Relaxed surfaces of Sc5SiTe4 (R-3m)

Miller indices refer to the conventional cell with roughly a = 4.1 Å, c = 50.6 Å. A slab's termination, or an adsorbate's site, needn't be the most stable one. Unless it was free, the lattice is the bulk crystal's, which may come from another functional.

A (01-12) slab (15 Sc, 3 Si and 12 Te atoms), relaxed in r2SCAN+rVV10:
30
Lattice="4.0713 0 0 0 17.1438 0 0 0 25.6442" pbc="T T F"
Te 0 2.58 7.501
Te 0 9.394 8.199
Sc 2.036 0.644 8.677
Sc 2.036 3.975 8.991
Sc 2.036 7.643 9.349
Si 0 16.206 9.369
Sc 2.036 10.81 9.78
Te 0 5.703 10.225
Sc 2.036 14.747 10.364
Te 0 12.573 10.96
Te 2.036 2.128 11.158
Sc 0 0.08 11.933
Te 2.036 8.939 11.886
Sc 0 3.703 12.472
Sc 0 7.122 12.822
Si 2.036 15.694 12.822
Sc 0 10.54 13.172
Sc 0 14.164 13.711
Te 2.036 5.305 13.758
Te 2.036 12.115 14.486
Te 0 1.671 14.685
Sc 2.036 16.64 15.28
Te 0 8.54 15.419
Sc 2.036 3.433 15.864
Sc 2.036 6.6 16.295
Si 0 15.181 16.275
Sc 2.036 10.268 16.653
Sc 2.036 13.599 16.968
Te 0 4.849 17.446
Te 0 11.664 18.143

A (0 1 -1 14) slab (25 Sc, 5 Si and 20 Te atoms), relaxed in r2SCAN+rVV10:
50
Lattice="4.0713 0 0 0 23.6457 0 0 0 26.2081" pbc="T T F"
Te 0 9.765 7.386
Te 0 23.546 7.559
Si 0 13.74 8.047
Sc 2.036 1.909 8.133
Te 0 4.112 8.08
Sc 0 7.033 8.117
Sc 2.036 11.852 8.059
Sc 2.036 15.42 8.349
Te 0 17.815 8.413
Sc 0 20.72 8.381
Te 2.036 7.43 10.017
Sc 2.036 4.528 10.289
Te 2.036 21.204 10.258
Sc 0 9.621 10.441
Sc 2.036 18.294 10.537
Sc 0 23.292 10.518
Si 2.036 11.392 10.66
Sc 0 13.173 10.732
Te 2.036 1.67 10.928
Te 2.036 15.397 11.22
Te 0 4.923 12.407
Te 0 18.668 12.704
Sc 0 2.072 12.959
Sc 2.036 7.125 12.969
Si 0 8.925 13.104
Sc 2.036 20.748 13.104
Sc 2.036 10.725 13.239
Sc 0 15.777 13.249
Te 0 22.827 13.504
Te 0 12.927 13.801
Te 2.036 2.452 14.988
Te 2.036 16.179 15.28
Sc 0 4.676 15.476
Si 2.036 6.457 15.548
Sc 0 18.203 15.69
Sc 2.036 23.201 15.671
Sc 0 8.228 15.767
Sc 2.036 13.322 15.919
Te 2.036 20.291 15.95
Te 2.036 10.419 16.191
Te 0 0.034 17.795
Sc 0 20.775 17.827
Sc 2.036 2.43 17.859
Sc 2.036 5.998 18.149
Sc 0 10.816 18.091
Te 0 13.737 18.128
Sc 2.036 15.94 18.075
Si 0 4.11 18.161
Te 0 17.949 18.649
Te 0 8.084 18.822

A (1 0 -1 10) slab (20 Sc, 4 Si and 16 Te atoms), relaxed in r2SCAN+rVV10:
40
Lattice="4.0713 0 0 0 20.6522 0 0 0 27.082" pbc="T T F"
Sc 0 15.505 7.964
Te 0 18.31 8.129
Te 0 1.738 8.172
Sc 2.036 20.374 8.517
Si 2.036 14.633 9.2
Sc 0 4.288 9.499
Te 0 7.12 9.829
Te 0 11.228 9.996
Sc 2.036 9.253 10.311
Sc 2.036 17.192 10.343
Sc 0 14.203 10.992
Sc 0 1.428 11.164
Te 2.036 3.487 11.265
Te 2.036 20.004 11.288
Sc 2.036 6.292 11.871
Si 0 16.681 12.063
Sc 0 11.131 12.888
Te 2.036 13.237 12.955
Te 2.036 8.983 13.131
Sc 0 19.115 13.316
Sc 2.036 16.17 13.766
Te 0 5.65 13.951
Te 0 1.396 14.127
Sc 2.036 3.502 14.194
Si 2.036 18.604 15.019
Sc 0 8.341 15.211
Te 0 11.146 15.817
Te 0 15.28 15.794
Sc 2.036 13.205 15.918
Sc 2.036 0.43 16.09
Sc 0 18.093 16.739
Sc 0 5.38 16.771
Te 2.036 3.405 17.086
Te 2.036 7.512 17.253
Sc 2.036 10.345 17.583
Si 0 -0.001 17.882
Sc 0 14.911 18.565
Te 2.036 12.895 18.91
Te 2.036 16.975 18.953
Sc 2.036 19.78 19.118

A (0 1 -1 20) slab (25 Sc, 5 Si and 20 Te atoms), relaxed in r2SCAN+rVV10:
50
Lattice="4.0713 0 0 0 28.9983 0 0 0 24.7352" pbc="T T F"
Te 0 22.136 7.314
Te 0 27.763 7.483
Sc 0 24.893 7.764
Sc 0 13.492 8.037
Si 2.036 15.136 8.152
Sc 2.036 0.582 8.44
Te 0 2.741 8.684
Te 0 8.375 8.864
Sc 0 16.73 8.916
Sc 0 5.575 9.243
Te 2.036 18.945 9.324
Sc 2.036 21.937 9.341
Te 2.036 24.95 9.693
Sc 2.036 10.282 9.898
Si 0 12.12 10.259
Sc 0 26.941 10.378
Sc 2.036 13.921 10.678
Sc 2.036 2.799 10.909
Te 2.036 5.681 11.19
Te 2.036 28.866 11.167
Sc 0 18.974 11.447
Te 0 21.931 11.555
Te 0 16.029 11.696
Sc 0 7.738 11.892
Si 2.036 9.41 12.368
Sc 2.036 23.91 12.368
Sc 0 11.083 12.843
Te 0 2.791 13.039
Te 0 25.888 13.18
Sc 0 28.845 13.288
Te 2.036 13.139 13.545
Te 2.036 18.953 13.568
Sc 2.036 16.021 13.827
Sc 2.036 4.899 14.057
Sc 0 20.879 14.357
Si 0 6.7 14.476
Sc 2.036 8.539 14.838
Te 2.036 22.869 15.043
Sc 2.036 25.882 15.394
Te 2.036 28.874 15.411
Sc 0 13.246 15.492
Sc 0 2.091 15.82
Te 0 10.445 15.871
Te 0 16.08 16.051
Sc 2.036 18.239 16.296
Si 2.036 3.685 16.584
Sc 0 5.329 16.698
Sc 0 22.926 16.971
Te 0 20.056 17.252
Te 0 25.683 17.421

A (1 0 -1 13) slab (40 Sc, 8 Si and 32 Te atoms), relaxed in r2SCAN+rVV10:
80
Lattice="8.1426 0 0 -2.0357 22.8435 0 0 0 25.3845" pbc="T T F"
Si -0.002 0.29 7.583
Te 4.07 9.826 8.014
Te 0.001 9.858 8.078
Sc 0 2.717 8.471
Te -0.001 5.703 8.554
Te 4.072 5.749 8.566
Sc 2.006 7.847 8.607
Sc 6.137 7.849 8.606
Sc 4.071 2.923 8.652
Te -0.012 19.627 8.7
Te 4.083 19.626 8.706
Sc 0.015 12.599 9.012
Sc 4.057 12.579 8.988
Te 0.001 15.48 9.033
Te 4.07 15.474 9.024
Sc 6.107 17.67 9.243
Sc 2.036 17.682 9.26
Sc -0.259 22.652 9.362
Sc 4.328 22.651 9.363
Si 2.044 2.389 10.122
Si 6.098 2.389 10.122
Sc 2.035 4.997 10.901
Sc 6.107 4.996 10.901
Te 2.038 12.042 10.879
Te 6.105 12.053 10.86
Sc 4.074 9.965 10.969
Sc -0.002 9.993 11.091
Sc 2.044 14.904 11.141
Sc 6.099 14.919 11.151
Te 2.035 21.971 11.301
Te 2.033 7.931 11.402
Te 6.11 7.929 11.402
Te 6.107 21.918 11.513
Sc 0.049 19.823 11.601
Sc 4.022 19.826 11.61
Sc 0 2.138 11.914
Sc 4.071 2.146 11.897
Te 2.036 17.712 12.103
Te 6.106 17.756 12.076
Si 0 4.706 12.684
Si 4.071 4.727 12.7
Te 4.072 14.52 13.309
Te 0 14.565 13.282
Sc 0 7.287 13.487
Sc 4.071 7.295 13.47
Sc 1.987 12.453 13.784
Sc 6.156 12.451 13.774
Te 4.072 10.359 13.871
Te 2.039 1.502 13.982
Te 6.104 1.503 13.982
Te 0 10.306 14.084
Sc -0.009 17.372 14.243
Sc 4.08 17.358 14.234
Sc 2.038 22.284 14.293
Sc 6.105 22.311 14.416
Sc 2.036 4.436 14.483
Sc 6.107 4.437 14.484
Te -0.002 20.235 14.506
Te 4.073 20.224 14.525
Si 2.027 7.044 15.262
Si 6.116 7.044 15.262
Sc 2.294 9.624 16.023
Sc 5.85 9.625 16.021
Sc 0 14.595 16.124
Sc 4.071 14.606 16.142
Te 2.035 16.796 16.351
Te 6.108 16.802 16.36
Sc 2.021 19.677 16.373
Sc 6.122 19.698 16.396
Sc 0 6.51 16.733
Te 2.048 12.649 16.685
Te 6.095 12.65 16.678
Sc 2.066 1.586 16.778
Sc 6.077 1.584 16.779
Te 0 3.684 16.818
Te 4.072 3.73 16.83
Sc 4.071 6.716 16.913
Te 2.035 22.419 17.307
Te 6.108 22.45 17.37
Si 4.073 9.143 17.802

A (0 1 -1 11) slab (40 Sc, 8 Si and 32 Te atoms), relaxed in r2SCAN+rVV10 with the first 30 atoms held:
80
Lattice="8.1426 0 0 2.0357 21.343 0 0 0 26.1216" pbc="T T F"
Te 2.036 18.089 11.064
Te 6.107 18.089 11.064
Sc 2.036 11.085 11.64
Sc 6.107 11.085 11.64
Te 2.036 0.229 12.238
Te 6.107 0.229 12.238
Sc 4.071 6.054 12.241
Sc 8.143 6.054 12.241
Si 2.036 4.257 12.35
Si 6.107 4.257 12.35
Sc 4.071 2.461 12.46
Sc 8.143 2.461 12.46
Te 2.036 8.285 12.463
Te 6.107 8.285 12.463
Sc 4.071 18.772 13.061
Sc 8.143 18.772 13.061
Te 4.071 11.768 13.637
Te 8.143 11.768 13.637
Sc 2.036 13.861 13.753
Sc 6.107 13.861 13.753
Te 4.071 15.953 13.869
Te 8.143 15.953 13.869
Sc 4.071 8.949 14.445
Sc 8.143 8.949 14.445
Sc 2.036 3.918 15.046
Sc 6.107 3.918 15.046
Te 2.036 19.436 15.043
Te 6.107 19.436 15.043
Si 4.071 2.121 15.156
Si 8.143 2.121 15.156
Te 4.073 15.856 7.88
Te 8.137 15.926 7.905
Sc 6.107 1.324 7.974
Te 8.143 19.937 8.009
Te 4.07 20.096 8.117
Sc 2.121 17.927 8.278
Sc 6.02 17.932 8.28
Sc 4.2 13.233 9.047
Sc 8.019 13.262 9.037
Te 4.004 2.426 9.319
Te 8.21 2.427 9.316
Si 4.075 6.39 9.49
Si 8.138 6.384 9.497
Te 4.073 10.408 9.515
Te 8.141 10.42 9.495
Sc 2.029 8.095 9.632
Sc 6.113 8.093 9.634
Sc 2.039 4.617 9.741
Sc 6.104 4.567 9.76
Sc 6.163 20.898 10.132
Sc 10.122 20.9 10.132
Te 2.04 13.894 10.8
Te 6.102 13.951 10.925
Sc 4.06 16.027 10.877
Sc 8.153 16.017 10.889
Te 4.069 6.094 15.128
Sc 2.036 0.349 15.281
Sc 6.107 0.356 15.275
Te 8.143 6.158 15.266
Sc 2.02 16.642 15.986
Sc 6.121 16.642 15.99
Sc 8.142 11.609 16.403
Sc 4.073 11.734 16.435
Te 2.058 9.567 16.659
Te 6.086 9.562 16.659
Te 1.934 13.741 16.739
Te 6.21 13.739 16.742
Sc 2.16 6.707 17.049
Sc 5.982 6.699 17.052
Sc 4.051 1.991 17.782
Sc 8.161 1.992 17.78
Sc 1.972 19.765 17.883
Sc 6.169 19.765 17.882
Si 2.035 0.106 18.009
Si 6.106 0.166 18.006
Te 8.142 17.419 17.972
Te 4.07 17.534 17.985
Te 2.034 4.143 18.149
Te 6.107 4.131 18.143
Sc 4.073 14.799 18.109

A (0 1 -1 17) slab (25 Sc, 5 Si and 20 Te atoms), relaxed in r2SCAN+rVV10 with the first 18 atoms held:
50
Lattice="4.0713 0 0 2.0357 26.2217 0 0 0 26.014" pbc="T T F"
Sc 4.071 13.697 11.159
Si 2.036 15.476 11.436
Sc 4.071 17.254 11.714
Te 2.036 25.224 12.017
Sc 2.036 22.297 12.203
Te 2.036 19.386 12.408
Sc 2.036 1.021 12.578
Te 4.071 8.878 12.748
Sc 4.071 5.967 12.953
Te 4.071 3.041 13.139
Sc 2.036 11.011 13.442
Si 4.071 12.789 13.72
Sc 2.036 14.567 13.997
Te 4.071 22.537 14.3
Sc 4.071 19.611 14.487
Te 4.071 16.7 14.691
Sc 2.036 24.557 14.861
Te 2.036 6.191 15.031
Te 4.071 4.468 7.322
Te 2.036 25.051 7.747
Sc 4.071 1.627 7.88
Sc 2.036 6.366 8.147
Te 4.071 14.18 8.094
Te 4.071 8.535 8.327
Sc 4.071 11.421 8.591
Sc 2.036 16.214 8.914
Si 4.071 18.1 9.1
Sc 2.036 19.749 9.579
Te 2.036 1.829 9.806
Sc 4.071 25.016 9.781
Te 4.071 22.075 10.049
Sc 4.071 3.882 10.246
Te 2.036 11.6 10.528
Sc 2.036 8.708 10.577
Te 2.036 5.825 10.897
Sc 2.036 3.261 15.331
Te 2.036 0.35 15.391
Sc 4.071 8.408 15.744
Si 2.036 10.235 16.061
Sc 4.071 12.117 16.249
Sc 2.036 16.905 16.604
Te 2.036 19.81 16.781
Sc 4.071 21.977 17.019
Te 2.036 14.121 17.091
Sc 4.071 0.555 17.32
Te 4.071 3.443 17.523
Sc 2.036 5.7 17.82
Te 2.036 23.901 17.801
Si 4.071 7.368 18.393
Sc 2.036 9.008 18.367

A (0001) slab (5 Sc, 1 Si and 4 Te atoms), relaxed in r2SCAN+rVV10 with the first 4 atoms held:
10
Lattice="4.0713 0 0 -2.0357 3.5259 0 0 0 29.9716" pbc="T T F"
Sc 0 2.351 12.668
Te 0 0 14.403
Sc 0 2.351 16.156
Te 2.036 1.175 17.885
Te 0 0 7.464
Sc 0 2.351 9.003
Te 2.036 1.175 10.924
Sc 0 2.351 19.789
Si 0 0 21.198
Sc 2.036 1.175 22.321
